Relaxed crystal structures

BeTe (F-43m), no spin, relaxed in r2SCAN+rVV10:
{"group": "F-43m", "cell": {"a": 5.638}, "sites": [["Be", "4a", 0, 0, 0], ["Te", "4c", 0.25, 0.25, 0.25]]}

ZnTe (F-43m), no spin, relaxed in r2SCAN+rVV10:
{"group": "F-43m", "cell": {"a": 6.082}, "sites": [["Zn", "4a", 0, 0, 0], ["Te", "4c", 0.25, 0.25, 0.25]]}
